Relaxed structures: amorphous SiO2/HfO2 with an oxide layer of 75% Nb and 25% Ra

Each slab has the added oxide between SiO2 below and HfO2 above. Learned potentials melted, quenched and relaxed it. DFT then relaxed only its middle, for up to 12 steps.

A slab (Hf24Nb6O113Ra2Si24), relaxed in r2SCAN:
169
Lattice="10.5 0 0 0 10.5 0 0 0 30" pbc="T T F"
O 6.332 1.3 5.239
O 9.19 0.723 5.26
O 3.861 0.31 5.402
O 1.359 10.039 5.486
O 3.289 8.157 5.666
O 3.444 5.372 5.819
Si 7.74 1.018 6.013
Si 2.856 9.693 6.048
Si 10.483 0.13 6.131
Si 4.929 1.329 6.093
O 4.402 2.863 6.173
Si 3.821 6.833 6.445
O 5.456 6.79 6.462
O 7.414 4.981 6.732
O 1.947 3.514 6.818
Si 3.469 4.04 6.768
O 8.003 7.577 6.828
O 7.447 10.14 6.795
O 0.426 1.409 7.001
O 7.867 2.301 7
O 9.841 3.925 6.966
O 9.927 9.384 7.004
Si 6.879 6.454 7.157
Si 0.567 2.962 7.392
Si 8.284 3.799 7.428
Si 8.409 9.022 7.433
O 5.157 0.792 7.626
O 3.045 9.826 7.679
O 3.082 6.84 7.923
O 3.98 4.497 8.273
O 5.314 8.679 8.447
Si 4.472 10.071 8.452
O 6.716 6.516 8.776
O 0.556 2.949 9.01
O 8.104 3.951 9.02
O 8.279 9.181 9.025
Si 3.411 5.787 9.111
Si 5.701 7.513 9.522
O 4.3 0.085 10.006
O 2.155 5.355 9.995
O 4.469 6.611 10.037
Si 7.481 4.053 10.499
Si 7.788 9.21 10.544
Si 0.393 2.617 10.556
O 5.857 4.084 10.57
O 9.685 1.548 10.715
O 6.525 8.205 10.698
O 7.45 0.244 10.932
O 0.349 6.941 10.931
O 0.214 4.105 11.228
Si 1.079 5.508 11.203
O 1.54 1.738 11.286
O 8.09 5.337 11.324
O 7.745 2.811 11.525
O 8.944 8.688 11.488
Si 4.467 0.416 11.622
Si 8.391 1.343 11.651
O 4.995 1.951 11.916
Si 10.397 8.167 11.919
O 0.843 9.505 11.876
Si 5.211 3.561 11.994
O 3.838 4.348 12.228
Si 1.491 0.447 12.316
O 5.382 9.767 12.293
O 3.068 0.206 12.418
O 1.722 5.608 12.677
O 3.942 7.012 12.771
Nb 7.506 5.624 13.118
O 8.706 0.926 13.177
O 6.202 4.231 13.192
Si 3.262 5.545 13.218
O 6.877 7.349 13.212
O 10.178 7.469 13.344
Nb 5.136 8.243 13.505
O 0.742 0.935 13.705
Si 9.749 0.636 14.429
O 8.668 5.625 14.478
O 4.35 9.674 14.525
O 3.366 5.237 14.74
O 9.751 9.578 14.891
Nb 9.442 7.68 15.146
O 5.135 7.477 15.233
Ra 1.495 3.56 15.533
O 9.45 1.607 15.678
O 7.818 7.857 15.98
O 4.092 2.902 16.138
O 2.534 7.93 16.189
Nb 4.047 8.911 16.219
O 0.063 6.92 16.323
O 3.205 0.118 16.659
O 6.225 1.368 17.089
Ra 5.527 5.194 17.103
Nb 4.439 1.684 17.398
O 5.475 8.916 17.503
O 8.43 10.002 17.492
Hf 8.397 1.569 17.616
O 2.074 5.025 17.712
Hf 1.631 6.98 17.783
O 2.032 2.256 17.854
Nb 7.302 8.614 17.867
O 7.887 3.462 18.15
Hf 1.748 0.307 18.286
O 0.897 8.94 18.34
O 7.603 6.828 18.408
O 10.241 1.281 18.605
O 3.46 7.195 18.69
O 3.678 0.473 18.996
O 4.357 2.942 18.957
Hf 2.364 3.74 19.243
O 0.407 6.752 19.421
O 7.452 1.363 19.464
O 7.361 8.885 19.782
O 0.428 3.727 19.907
O 6.187 5.162 19.933
Hf 7.385 3.516 20.1
O 1.457 0.039 20.263
Hf 0.332 8.793 20.348
Hf 7.35 6.76 20.478
Hf 0.161 1.648 20.591
O 2.488 5.26 20.627
Hf 3.69 6.873 20.625
Hf 4.239 1.388 20.706
O 8.671 5.09 20.686
Hf 7.426 0.114 20.942
Hf 0.108 5.489 20.869
O 9.499 10.301 20.86
O 2.291 2.378 21.02
O 5.471 10.427 21.095
O 8.958 2.521 21.233
O 5.755 2.649 21.19
O 5.556 7.509 21.166
O 9.284 7.6 21.194
O 2.103 7.99 21.178
O 0.385 1.258 22.801
O 3.881 1.259 22.802
O 7.384 1.259 22.802
O 0.385 6.509 22.805
O 3.882 6.508 22.806
O 7.381 6.51 22.806
O 0.382 3.78 22.994
O 3.883 3.781 22.998
O 7.383 3.781 22.996
O 0.383 9.03 22.996
O 3.886 9.033 22.995
O 7.382 9.03 22.999
Hf 2.132 2.663 23.286
Hf 5.632 2.664 23.286
Hf 9.133 2.663 23.286
Hf 2.134 7.913 23.289
Hf 5.631 7.912 23.292
Hf 9.133 7.913 23.29
Hf 0.383 5.246 24.384
Hf 3.882 5.247 24.387
Hf 7.383 5.247 24.385
Hf 0.383 10.498 24.382
Hf 3.884 10.498 24.384
Hf 7.383 10.496 24.385
O 2.131 1.287 24.759
O 5.634 1.281 24.753
O 9.133 1.283 24.755
O 2.13 4.095 24.813
O 5.634 4.091 24.815
O 9.133 4.093 24.813
O 2.133 6.537 24.762
O 5.63 6.532 24.761
O 9.133 6.534 24.759
O 2.134 9.347 24.812
O 5.632 9.341 24.82
O 9.134 9.343 24.817

A slab (Hf24Nb6O113Ra2Si24), relaxed in r2SCAN:
169
Lattice="10.5 0 0 0 10.5 0 0 0 30" pbc="T T F"
O 3.067 4.83 5.313
O 5.625 4.54 5.433
O 4.667 7.1 5.381
O 2.52 8.545 5.508
O 5.421 1.825 5.694
O 1.335 2.779 5.722
Si 4.436 5.567 5.827
O 0.04 7.7 5.843
O 4.965 9.688 5.825
O 0.708 10.421 5.765
O 9.241 5.176 5.953
Si 4.02 8.399 6.117
O 3.071 0.876 6.214
O 7.597 3.036 6.192
Si 1.106 8.886 6.225
Si 1.522 1.25 6.328
Si 5.995 3.208 6.298
Si 2.011 4.146 6.355
Si 4.64 0.647 6.459
Si 10.241 6.297 6.621
O 1.077 5.396 6.809
Si 8.636 4.002 6.923
O 4.352 5.691 7.448
O 9.753 3.099 7.664
O 2.792 3.655 7.708
O 3.855 8.33 7.747
O 5.402 3.393 7.822
O 1.115 1.322 7.873
O 1.316 8.785 7.852
O 5.012 0.699 8.043
O 9.558 6.74 8.04
O 7.817 4.798 8.079
Si 4.153 4.334 8.307
Si 10.461 2.067 8.681
Si 2.661 8.774 8.769
Si 8.626 5.834 9.008
O 2.825 10.249 9.309
Si 4.136 0.645 9.398
O 9.477 1.163 9.604
O 3.605 2.117 9.703
O 0.794 2.927 9.839
O 4.295 4.505 9.916
O 7.658 6.74 9.948
O 9.552 5.011 10.024
O 2.628 7.739 9.971
O 1.697 5.38 10.451
O 4.921 0.1 10.689
Si 4.031 3.173 10.834
O 7.3 0.768 10.959
Si 8.748 1.434 11.048
Si 1.316 3.903 11.007
Si 2.186 6.749 11.134
O 8.414 3.006 11.242
Si 9.186 4.384 11.47
Si 5.868 0.994 11.642
O 5.301 2.556 11.625
Si 7.451 6.729 11.56
O 2.696 3.389 11.748
O 5.893 6.611 11.897
O 1 7.426 12.027
O 0.14 4.081 12.137
O 8.218 5.428 12.212
O 3.35 6.508 12.219
O 8.113 8.013 12.29
O 9.485 0.955 12.414
Si 4.725 6.925 12.98
O 5.859 0.496 13.151
O 4.736 8.514 13.325
Nb 1.061 7.659 13.91
Si 8.275 8.103 13.916
O 0.839 9.488 14.121
O 4.822 5.908 14.245
O 8.313 9.696 14.246
Nb 9.351 0.764 14.346
O 9.662 7.402 14.407
O 3.192 0.281 14.534
O 0.655 1.667 14.457
Nb 4.877 10.036 14.523
O 0.974 5.729 14.567
O 7.085 7.361 14.655
O 2.656 7.664 14.9
O 8.259 4.845 15.133
O 8.052 1.886 15.17
Hf 6.425 5.626 15.445
O 5.846 3.589 15.46
Nb 1.51 0.412 15.592
Ra 2.874 4.099 15.617
O 5.649 0.892 15.701
Nb 9.946 5.364 15.686
Si 6.551 2.217 15.925
O 10.127 0.073 16.023
O 4.881 8.832 16.015
O 0.124 3.901 16.462
Nb 3.303 8.035 16.761
O 2.092 9.389 16.878
O 2.058 1.586 16.994
O 9.587 6.522 17.102
O 5.882 6.285 17.195
O 2.441 6.41 17.278
O 6.804 2.271 17.535
Ra 9.44 1.752 17.909
O 3.914 7.947 18.68
O 4.236 0.047 18.906
O 4.191 2.613 18.872
O 7.465 0.094 18.968
Hf 2.588 1.233 19.021
O 7.698 5.143 18.988
O 0.849 0.231 19.057
Hf 5.861 1.308 19.095
O 0.716 5.165 19.067
Hf 9.464 6.412 19.052
O 4.181 5.413 19.21
Hf 6.043 6.473 19.185
Hf 2.35 6.537 19.377
O 0.427 7.746 19.444
O 7.971 7.708 19.395
O 2.167 2.771 20.29
O 9.418 2.906 20.326
O 6.151 2.77 20.458
Hf 4.189 3.914 20.459
O 5.81 8.041 20.51
Hf 4.163 9.185 20.48
Hf 0.794 9.411 20.513
Hf 7.554 9.359 20.479
Hf 0.607 3.968 20.631
Hf 7.744 4.001 20.621
O 2.501 8.048 20.772
O 2.549 0.113 20.967
O 5.852 0.081 20.998
O 2.431 5.231 21.04
O 5.972 5.268 20.992
O 9.423 5.415 21.035
O 9.421 10.08 21.011
O 0.689 4.121 22.671
O 4.186 4.119 22.673
O 7.686 4.12 22.671
O 0.688 9.371 22.669
O 4.187 9.369 22.671
O 7.688 9.37 22.668
O 0.689 1.398 22.864
O 4.189 1.397 22.865
O 7.688 1.397 22.863
O 0.689 6.647 22.865
O 4.188 6.646 22.868
O 7.689 6.646 22.864
Hf 2.438 0.284 23.154
Hf 5.938 0.284 23.153
Hf 9.439 0.284 23.153
Hf 2.437 5.533 23.156
Hf 5.938 5.533 23.156
Hf 9.439 5.533 23.155
Hf 0.689 2.869 24.254
Hf 4.189 2.869 24.255
Hf 7.688 2.869 24.254
Hf 0.689 8.12 24.254
Hf 4.189 8.119 24.255
Hf 7.689 8.119 24.252
O 2.436 4.164 24.631
O 5.938 4.165 24.63
O 9.438 4.162 24.627
O 2.436 9.414 24.628
O 5.939 9.415 24.627
O 9.437 9.413 24.625
O 2.439 1.722 24.679
O 5.938 1.723 24.678
O 9.438 1.722 24.677
O 2.438 6.973 24.68
O 5.94 6.974 24.678
O 9.438 6.972 24.679

A slab (Hf24Nb6O113Ra2Si24), relaxed in r2SCAN:
169
Lattice="10.5 0 0 0 10.5 0 0 0 30" pbc="T T F"
O 4.816 9.271 5.354
O 5.303 1.534 5.48
O 2.946 6.941 5.577
O 7.318 10.379 5.565
O 1.127 8.597 5.668
O 5.71 4.229 5.781
Si 5.718 0.02 5.928
O 1.994 0.681 5.997
O 0.053 6.23 6.144
O 5.503 6.865 6.062
Si 4.252 7.87 6.07
O 3.381 3.003 6.328
O 7.854 5.862 6.28
Si 1.434 7.113 6.263
O 9.991 10.393 6.271
O 0.699 2.908 6.438
Si 5.011 2.874 6.362
Si 1.025 9.971 6.496
Si 8.499 0.38 6.577
O 8.59 2.023 6.555
Si 6.28 5.552 6.568
Si 2.096 2.129 6.753
Si 9.253 5.872 7.112
Si 9.8 2.844 7.285
O 3.852 8.416 7.537
O 5.594 0.103 7.551
O 9.397 4.352 7.651
O 5.571 2.79 7.907
O 1.685 7.072 7.882
O 1.512 9.627 8.026
O 8.112 10.235 8.02
O 6.005 5.307 8.169
O 2.183 1.842 8.358
O 9.069 6.907 8.376
Si 2.499 8.381 8.418
O 10.091 1.973 8.621
Si 6.66 10.375 8.733
Si 5.738 3.947 9.046
Si 1.014 2.039 9.476
O 6.19 9.14 9.643
O 7.024 1.109 9.746
O 4.281 4.063 9.726
Si 8.88 7.317 9.894
O 2.664 8.177 10.023
O 6.764 3.574 10.227
O 0.756 3.478 10.251
O 8.782 8.91 10.289
O 10.113 6.598 10.594
O 7.402 7.022 10.595
O 1.507 1.089 10.715
Si 7.217 8.659 10.809
Si 7.419 2.214 10.868
O 2.628 5.607 10.92
O 8.914 2.784 11.233
Si 3.651 4.359 11.166
Si 2.657 7.178 11.303
Si 10.342 3.429 11.619
O 3.042 3.03 11.841
Si 10.452 6.452 12.147
O 6.883 1.531 12.241
Si 2.004 1.782 12.16
O 4.777 4.93 12.189
O 3.931 7.527 12.24
O 6.843 9.316 12.205
O 1.341 7.309 12.3
O 10.364 4.869 12.389
O 0.604 2.476 12.682
Si 7.316 0.168 13.098
O 9.43 7.225 13.152
O 2.576 0.86 13.305
O 6.893 6.371 13.287
Nb 5.008 6.409 13.377
O 8.84 0.077 13.452
Si 8.226 6.744 14.144
Ra 0.608 9.638 14.155
O 6.308 0.103 14.39
O 6.647 3.19 14.693
O 4.207 5.5 14.733
O 8.724 5.36 14.86
O 5.098 7.847 14.86
Ra 4.113 2.215 15.122
O 7.832 7.913 15.216
Nb 8.147 3.653 15.46
O 9.412 2.204 15.693
Hf 6.126 9.327 15.89
O 10.378 7.56 16
O 2.592 7.303 16.303
O 1.597 2.799 16.409
Nb 4.214 6.775 16.41
O 4.816 0.043 16.771
O 0.818 0.179 16.976
Nb 0.211 1.957 17.041
Nb 8.972 7.928 16.963
O 7.819 9.6 17.144
O 7.764 3.976 17.203
O 4.539 5.059 17.283
O 5.204 8.112 17.466
O 8.028 6.652 17.845
O 10.246 3.342 18.53
O 5.625 2.987 18.627
O 9.864 8.731 18.643
Hf 4.445 9.965 18.686
O 2.81 0.768 18.826
O 9.796 0.868 18.833
O 2.751 8.765 18.76
O 2.869 3.47 18.926
Hf 8.297 4.848 18.908
O 10.105 5.886 18.944
O 6.35 0.361 19.049
O 2.828 5.989 18.982
Hf 1.162 9.976 19.041
Nb 4.602 4.504 19.112
Hf 8.178 10.094 19.156
Hf 1.257 4.704 19.323
O 6.346 5.461 19.264
O 8.057 3.216 20.167
O 4.838 8.426 20.153
Hf 6.215 2.01 20.326
Hf 2.913 7.417 20.34
O 7.939 8.464 20.288
Hf 2.886 2.065 20.416
Hf 9.846 2.171 20.413
Hf 6.34 7.115 20.436
Hf 9.882 7.34 20.37
O 1.05 8.513 20.541
O 1.069 3.292 20.746
O 1.066 0.728 20.757
O 4.528 0.711 20.769
O 4.595 3.276 20.809
O 8.238 5.991 20.835
O 8.179 0.775 20.861
O 1.124 6.019 20.907
O 4.536 5.975 20.857
O 2.855 1.889 22.494
O 6.35 1.885 22.495
O 9.855 1.884 22.5
O 2.857 7.139 22.502
O 6.352 7.135 22.505
O 9.852 7.135 22.504
O 2.849 4.612 22.697
O 6.351 4.611 22.696
O 9.855 4.608 22.695
O 2.851 9.863 22.699
O 6.353 9.858 22.695
O 9.852 9.859 22.691
Hf 1.101 0.475 22.981
Hf 4.603 0.473 22.982
Hf 8.102 0.474 22.981
Hf 1.102 5.723 22.989
Hf 4.601 5.725 22.989
Hf 8.104 5.725 22.987
Hf 2.852 3.136 24.081
Hf 6.35 3.138 24.079
Hf 9.852 3.138 24.082
Hf 2.852 8.389 24.086
Hf 6.353 8.387 24.086
Hf 9.852 8.391 24.083
O 1.11 1.843 24.454
O 4.604 1.843 24.454
O 8.095 1.846 24.451
O 1.1 4.283 24.514
O 4.598 4.283 24.51
O 8.104 4.285 24.507
O 1.108 7.095 24.458
O 4.602 7.092 24.464
O 8.104 7.095 24.46
O 1.098 9.536 24.508
O 4.603 9.533 24.508
O 8.103 9.536 24.508

A slab (Hf24Nb6O113Ra2Si24), relaxed in r2SCAN:
169
Lattice="10.5 0 0 0 10.5 0 0 0 30" pbc="T T F"
O 3.835 1.949 5.427
O 5.42 7.312 5.426
O 4.566 9.791 5.509
O 7.179 9.641 5.588
O 4.214 4.76 5.674
O 2.009 0.063 5.861
O 0.617 8.298 5.918
O 9.753 10.49 5.919
O 2.869 7.014 5.965
Si 5.799 8.831 5.992
Si 3.579 0.453 6.07
O 0.619 5.64 6.053
Si 4.319 6.324 6.169
O 7.817 1.751 6.277
Si 3.627 3.347 6.273
Si 8.202 0.136 6.399
Si 0.658 9.84 6.415
O 2.006 3.444 6.451
Si 1.352 7.005 6.513
O 9.778 3.491 6.561
Si 0.667 4.243 6.883
Si 8.435 2.931 7.261
O 3.978 0.544 7.648
O 5.976 8.555 7.585
O 4.425 3.103 7.669
O 7.401 4.099 7.784
O 4.625 6.351 7.772
O 0.725 9.852 8.024
O 8.092 10.269 7.994
O 1.272 7.04 8.147
Si 4.677 1.736 8.507
O 0.771 4.534 8.482
O 8.822 2.155 8.628
Si 5.634 7.336 8.598
O 6.238 1.427 8.831
Si 7.788 0.97 9.042
O 6.863 6.361 9.048
Si 1.51 5.749 9.207
Si 7.217 4.798 9.252
Si 1.447 10.145 9.406
O 2.975 9.601 9.473
O 1.307 1.229 9.642
O 2.977 5.096 9.564
O 3.879 2.314 9.849
O 4.981 7.941 9.949
O 6.176 3.877 10.073
O 8.449 4.967 10.314
Si 3.257 3.736 10.47
O 8.127 0.566 10.576
O 0.68 5.972 10.55
Si 3.757 8.738 10.608
O 0.671 9.425 10.646
Si 1.274 1.842 11.148
O 1.764 3.377 11.051
O 2.595 7.754 11.21
O 10.296 1.62 11.746
Si 5.802 3.666 11.67
O 4.256 4.177 11.675
O 4.208 9.699 11.836
Si 8.208 5.385 11.868
Si 1.304 8.553 11.852
Si 8.97 0.709 11.973
O 2.392 1.117 12.033
Si 0.473 5.905 12.132
O 7.951 6.964 12.241
O 5.963 2.241 12.346
O 6.876 4.665 12.449
O 0.162 7.529 12.379
O 9.653 5.064 12.562
O 9.303 9.711 12.568
Si 3.148 10.46 12.846
O 1.712 5.665 13.089
O 1.922 9.364 13.114
O 8.211 1.331 13.221
Nb 8.716 8.166 13.501
O 3.839 0.532 14.144
Nb 6.674 1.924 14.256
O 7.382 8.639 14.625
O 5.042 2.946 14.748
O 9.762 7.332 14.789
O 1.887 2.431 14.855
Nb 2.126 6.096 14.947
O 3.688 5.364 14.997
O 7.665 3.122 15.121
Nb 3.509 2.042 15.423
O 6.432 0.5 15.464
O 0.792 5.183 15.891
Ra 6.049 5.161 16.052
O 2.352 7.548 16.13
Ra 10.131 2.487 16.277
Hf 9.779 6.362 16.619
Hf 6.833 9.364 16.597
O 3.58 0.771 16.823
O 3.428 3.535 16.947
O 8.114 7.695 17.028
O 5.105 8.484 17.011
O 8.711 4.824 17.185
O 8.42 0.398 17.437
Hf 3.426 7.637 17.892
O 4.383 5.811 18.115
O 0.939 1.074 18.432
O 10.261 7.025 18.379
O 1.02 3.823 18.454
Nb 2.931 4.307 18.543
Hf 2.888 0.626 18.616
O 6.326 2.935 18.591
O 6.851 5.972 18.722
O 2.151 6.154 18.795
O 2.307 9.182 18.765
O 6.969 9.385 18.753
Hf 7.945 4.161 19.034
Hf 8.28 7.459 19.058
O 9.136 2.531 19.193
Nb 8.449 0.483 19.284
O 3.211 2.508 19.383
O 9.353 9.187 19.479
O 4.597 0.512 19.806
O 4.474 7.844 19.843
Hf 0.634 2.372 20.02
O 9.107 5.608 19.987
Hf 0.612 5.933 20.107
Hf 5.443 6.03 20.122
Hf 5.239 2.591 20.186
O 4.252 4.421 20.212
Hf 0.725 9.569 20.187
Hf 5.653 9.405 20.268
O 7.011 0.734 20.614
O 9.885 0.719 20.561
O 1.877 0.694 20.726
O 6.766 4.211 20.735
O 6.967 7.688 20.718
O 1.485 4.209 20.767
O 1.279 7.725 20.767
O 0.454 2.472 22.348
O 5.7 2.488 22.347
O 0.458 5.975 22.349
O 5.703 5.978 22.347
O 0.451 9.481 22.343
O 5.702 9.476 22.34
O 2.979 2.482 22.546
O 8.228 2.482 22.541
O 2.982 5.979 22.543
O 8.233 5.976 22.536
O 2.979 9.481 22.535
O 8.225 9.477 22.546
Hf 1.863 0.73 22.829
Hf 7.116 0.73 22.828
Hf 1.866 4.23 22.834
Hf 7.112 4.23 22.832
Hf 1.866 7.73 22.826
Hf 7.115 7.725 22.828
Hf 4.449 2.481 23.933
Hf 9.7 2.477 23.93
Hf 4.451 5.98 23.932
Hf 9.699 5.976 23.929
Hf 4.449 9.479 23.923
Hf 9.702 9.477 23.928
O 0.493 0.725 24.302
O 5.742 0.731 24.295
O 0.492 4.225 24.304
O 5.743 4.233 24.306
O 0.493 7.732 24.296
O 5.743 7.73 24.299
O 3.302 0.728 24.354
O 8.553 0.731 24.356
O 3.302 4.233 24.363
O 8.552 4.23 24.358
O 3.302 7.734 24.353
O 8.553 7.723 24.356

A slab (Hf24Nb6O113Ra2Si24), relaxed in r2SCAN:
169
Lattice="10.5 0 0 0 10.5 0 0 0 30" pbc="T T F"
O 3.696 0.195 5.296
O 1.957 2.213 5.334
O 0.95 10.071 5.383
O 6.264 9.827 5.496
O 7.103 7.134 5.669
O 8.821 9.131 5.679
Si 2.177 0.62 5.756
O 6.562 4.452 5.764
O 9.173 5.46 5.76
O 1.336 4.87 5.85
O 0.394 7.495 6.011
O 3.919 3.954 6.109
Si 7.304 8.705 6.124
Si 5.102 0.3 6.152
Si 2.313 3.588 6.2
Si 7.601 5.665 6.207
Si 10.387 9.056 6.167
O 5.554 1.892 6.272
Si 0.138 5.901 6.361
Si 5.445 3.518 6.566
O 2.238 0.575 7.365
O 4.855 10.169 7.637
O 2.057 3.175 7.748
O 6.982 8.707 7.738
O 10.259 9.547 7.71
O 7.612 5.646 7.829
O 0.058 5.784 7.975
O 5.776 3.847 8.156
Si 1.889 1.726 8.432
O 4.657 7.613 8.542
Si 5.565 8.991 8.502
O 0.335 1.472 8.828
O 2.817 5.656 8.847
Si 6.919 4.729 8.96
Si 10.296 10.442 9.038
Si 1.176 5.688 9.197
Si 4.277 6.289 9.46
O 8.72 0.107 9.617
O 2.857 1.887 9.71
O 5.745 5.593 9.723
O 6.112 9.512 9.918
O 8.158 4.242 9.973
O 0.484 4.476 10.055
O 1.007 7.033 10.098
O 0.685 9.637 10.072
Si 7.468 10.114 10.608
Si 9.578 4.211 10.886
Si 1.132 8.392 10.929
O 3.844 6.476 10.985
Si 2.869 1.837 11.336
O 8.187 8.907 11.448
O 2.612 8.686 11.491
O 1.482 1.028 11.624
O 9.815 2.75 11.6
O 6.857 0.652 11.682
O 4.286 1.231 11.703
O 9.591 5.386 12.054
Si 3.369 7.406 12.174
O 0.095 8.215 12.223
O 2.624 3.179 12.283
Si 0.142 1.56 12.369
O 9.716 0.263 12.557
Si 9.289 9.214 12.573
Si 5.594 1.062 12.701
O 2.148 6.671 12.969
O 4.643 7.776 13.041
Nb 0.356 6.182 13.332
O 5.993 2.305 13.555
O 5.026 10.294 13.621
O 0.746 2.056 13.805
Si 1.909 3.217 13.759
O 0.979 4.552 13.883
O 8.847 8.762 14.008
Si 4.826 8.839 14.264
O 7.709 6.295 14.914
O 2.913 3.176 14.997
O 10.469 6.831 14.983
O 6.12 8.464 15.121
O 3.481 8.584 15.179
Ra 6.699 3.813 15.505
Nb 7.896 7.97 15.455
O 3.984 5.655 16.08
O 8.12 9.841 16.418
O 5.559 0.667 16.457
Ra 2.894 0.462 16.636
O 9.425 4.791 16.645
Nb 3.007 4.032 16.837
Nb 3.264 7.291 16.75
O 1.697 5.634 16.988
Nb 10.335 6.201 16.992
O 8.745 7.487 17.187
O 1.632 8.19 17.247
O 8.058 2.138 17.345
O 1.63 2.856 17.313
O 4.586 3.133 17.256
Nb 7.069 0.498 17.36
O 4.774 8.082 17.383
O 3.116 4.238 18.948
O 6.804 9.505 18.853
O 10.326 6.698 18.968
O 3.221 6.9 18.991
O 6.465 1.516 19.141
O 6.697 4.069 19.059
O 10.158 4.061 19.119
O 10.2 9.267 19.123
O 3.199 9.448 19.119
O 10.224 1.561 19.161
O 3.184 1.659 19.172
O 6.686 6.963 19.233
Hf 8.473 2.899 19.288
Hf 8.462 8.155 19.313
Hf 1.361 2.893 19.41
Hf 4.91 2.966 19.376
Hf 4.972 8.198 19.414
Hf 1.482 8.272 19.393
Hf 10.181 0.229 20.638
Hf 6.691 5.483 20.601
Hf 3.153 5.58 20.601
Hf 3.205 0.32 20.668
Hf 6.694 0.278 20.7
Hf 10.182 5.463 20.652
O 4.881 4.434 20.796
O 8.391 9.62 20.817
O 5.011 9.66 20.842
O 1.461 4.399 20.862
O 8.422 4.409 20.854
O 1.45 9.681 20.888
O 8.384 1.694 21.011
O 1.458 6.957 21.024
O 8.575 6.951 20.992
O 1.441 1.682 21.101
O 4.92 1.722 21.112
O 4.846 6.946 21.065
O 3.178 0.558 22.748
O 6.683 0.558 22.749
O 10.181 0.558 22.75
O 3.186 5.809 22.749
O 6.688 5.808 22.745
O 10.183 5.807 22.747
O 3.187 3.086 22.949
O 6.689 3.087 22.946
O 10.186 3.086 22.947
O 3.186 8.337 22.943
O 6.684 8.336 22.94
O 10.186 8.336 22.943
Hf 1.435 1.974 23.234
Hf 4.938 1.976 23.233
Hf 8.436 1.974 23.235
Hf 1.436 7.225 23.23
Hf 4.935 7.224 23.228
Hf 8.435 7.224 23.228
Hf 3.187 4.56 24.335
Hf 6.689 4.563 24.333
Hf 10.186 4.56 24.335
Hf 3.184 9.811 24.333
Hf 6.684 9.809 24.332
Hf 10.184 9.81 24.333
O 1.433 0.606 24.707
O 4.932 0.607 24.705
O 8.434 0.607 24.71
O 1.437 5.855 24.703
O 4.938 5.856 24.702
O 8.435 5.859 24.706
O 1.435 3.414 24.763
O 4.939 3.416 24.759
O 8.437 3.417 24.76
O 1.435 8.665 24.755
O 4.935 8.664 24.756
O 8.433 8.666 24.752
